Relaxed surfaces of FePt5Pd4 (Cmmm)

Miller indices refer to the conventional cell with roughly a = 3.9 Å, b = 19.5 Å, c = 3.9 Å. A slab's termination, or an adsorbate's site, needn't be the most stable one. Unless it was free, the lattice is the bulk crystal's, which may come from another functional.

A (010) slab (2 Fe, 8 Pd and 10 Pt atoms, net moment 11.2 μB), relaxed in r2SCAN:
20
Lattice="3.9002 0 0 0 3.9114 0 0 0 31.8673" pbc="T T F"
Pd 0 0 7.171
Pd 1.95 1.956 7.222
Pt 1.95 0 9.171
Pt 0 1.956 9.167
Fe 0 0 11.047
Pt 1.95 1.956 11.052
Pt 1.95 0 12.928
Pt 0 1.956 12.938
Pd 1.95 1.956 14.915
Pd 0 0 14.961
Pd 0 1.956 16.906
Pd 1.95 0 16.953
Pt 0 0 18.929
Pt 1.95 1.956 18.939
Pt 1.95 0 20.815
Fe 0 1.956 20.82
Pt 0 0 22.7
Pt 1.95 1.956 22.697
Pd 1.95 0 24.645
Pd 0 1.956 24.696

A (151) slab (5 Fe, 20 Pd and 25 Pt atoms, net moment 31.6 μB), relaxed in r2SCAN:
50
Lattice="5.5236 0 0 1.4007 11.9606 0 0 0 23.3893" pbc="T T F"
Pd 1.401 0.703 7.169
Pd 4.176 0.731 7.177
Pd 2.796 3.237 7.215
Pd 5.557 3.191 7.181
Pt 1.402 5.639 7.218
Pt 4.191 5.646 7.22
Pt 5.566 7.927 7.17
Pt 1.443 10.253 7.188
Pt 4.172 10.258 7.197
Fe 2.799 7.986 7.288
Pd 2.785 1.587 9.421
Fe 5.555 6.37 9.386
Pt 1.408 8.703 9.441
Pt 4.183 8.694 9.436
Pd 5.561 11.13 9.447
Pd 5.546 1.62 9.456
Pt 1.407 4.021 9.496
Pt 4.17 4.015 9.497
Pt 2.793 6.352 9.451
Pd 2.801 11.157 9.451
Pt 1.406 7.117 11.65
Pd 2.776 0.03 11.703
Pt 1.4 2.443 11.735
Pt 4.165 2.449 11.74
Fe 2.786 4.783 11.695
Pt 5.547 4.783 11.695
Pt 4.171 7.123 11.655
Pd 2.795 9.535 11.687
Pd 5.553 9.576 11.715
Pd 1.419 11.95 11.674
Pt 4.163 0.863 13.949
Pt 2.778 3.214 13.939
Pt 4.164 5.545 13.893
Pt 1.401 5.551 13.893
Pd 5.549 7.945 13.934
Pd 1.411 10.396 13.942
Pd 4.171 10.369 13.938
Pt 1.388 0.872 13.954
Fe 5.54 3.196 14.003
Pd 2.786 7.979 13.969
Fe 2.772 1.579 16.102
Pt 5.528 1.639 16.219
Pt 1.38 3.92 16.169
Pt 4.169 3.926 16.171
Pd 2.775 6.328 16.174
Pd 5.538 6.374 16.208
Pd 1.395 8.835 16.212
Pd 4.17 8.863 16.22
Pt 2.8 11.268 16.193
Pt 5.528 11.273 16.201

A (131) slab (5 Fe, 20 Pd and 25 Pt atoms, net moment 31.1 μB), relaxed in r2SCAN:
50
Lattice="5.5236 0 0 -1.369 10.6088 0 0 0 26.5177" pbc="T T F"
Pd 2.77 5.552 7.243
Pd 0.021 5.567 7.264
Pt 1.42 3.256 7.722
Pt 4.133 3.264 7.731
Pt 0.011 1.033 8.182
Fe 2.77 1.104 8.276
Pt 0.006 9.439 8.676
Pt 2.782 9.445 8.674
Pd 1.393 7.117 9.114
Pd 4.152 7.096 9.076
Pd 0.006 4.665 9.749
Pd 2.772 4.7 9.743
Pt 1.379 2.27 10.245
Pt 4.152 2.259 10.246
Pt 1.394 10.578 10.734
Fe 4.155 10.583 10.661
Pt 0.006 8.317 11.246
Pt 2.769 8.307 11.25
Pd 1.386 5.948 11.728
Pd 4.146 5.993 11.741
Pd 2.76 3.576 12.237
Pd 0.002 3.619 12.263
Pt 1.374 1.183 12.723
Pt 4.139 1.191 12.729
Fe 1.385 9.53 13.259
Pt 4.147 9.53 13.259
Pt -0.001 7.261 13.789
Pt 2.765 7.269 13.794
Pd 4.137 4.833 14.255
Pd 1.379 4.876 14.281
Pd -0.007 2.459 14.777
Pd 2.753 2.503 14.79
Pt 1.37 0.144 15.268
Pt 4.132 0.135 15.272
Pt 1.376 8.482 15.784
Fe 4.138 8.477 15.857
Pt -0.013 6.193 16.272
Pt 2.76 6.182 16.273
Pd 1.367 3.752 16.775
Pd 4.133 3.787 16.768
Pd 2.746 1.335 17.404
Pd -0.013 1.356 17.442
Pt -0.013 9.615 17.843
Pt 2.764 9.622 17.842
Fe 1.369 7.348 18.242
Pt 4.128 7.419 18.335
Pt 0.006 5.187 18.787
Pt 2.719 5.196 18.795
Pd 1.369 2.9 19.275
Pd 4.118 2.885 19.254

A (001) slab (3 Fe, 12 Pd and 15 Pt atoms, net moment 18 μB), relaxed in r2SCAN with the first 10 atoms held:
30
Lattice="3.9114 0 0 -1.9557 9.7665 0 0 0 24.0304" pbc="T T F"
Fe 0 0 11.04
Pt 1.956 1.891 11.04
Pd 0 3.91 11.04
Pd 1.956 5.856 11.04
Pt 0 7.876 11.04
Pt 1.956 0 12.99
Pt 0 1.876 12.99
Pd 1.956 3.863 12.99
Pd 0 5.903 12.99
Pt 1.956 7.89 12.99
Pd 0 3.855 7.119
Pd 1.956 5.912 7.119
Fe 0 0 7.232
Pt 1.956 1.849 7.186
Pt 0 7.917 7.186
Pt 1.956 0 9.116
Pt 0 1.891 9.098
Pd 1.956 3.89 9.069
Pd 0 5.877 9.069
Pt 1.956 7.876 9.098
Pt 1.956 1.918 14.914
Pt 0 7.848 14.914
Fe 0 0 14.987
Pd 0 3.932 14.953
Pd 1.956 5.835 14.953
Pt 1.956 0 16.81
Pt 0 1.871 16.79
Pt 1.956 7.896 16.79
Pd 1.956 3.818 16.886
Pd 0 5.949 16.886
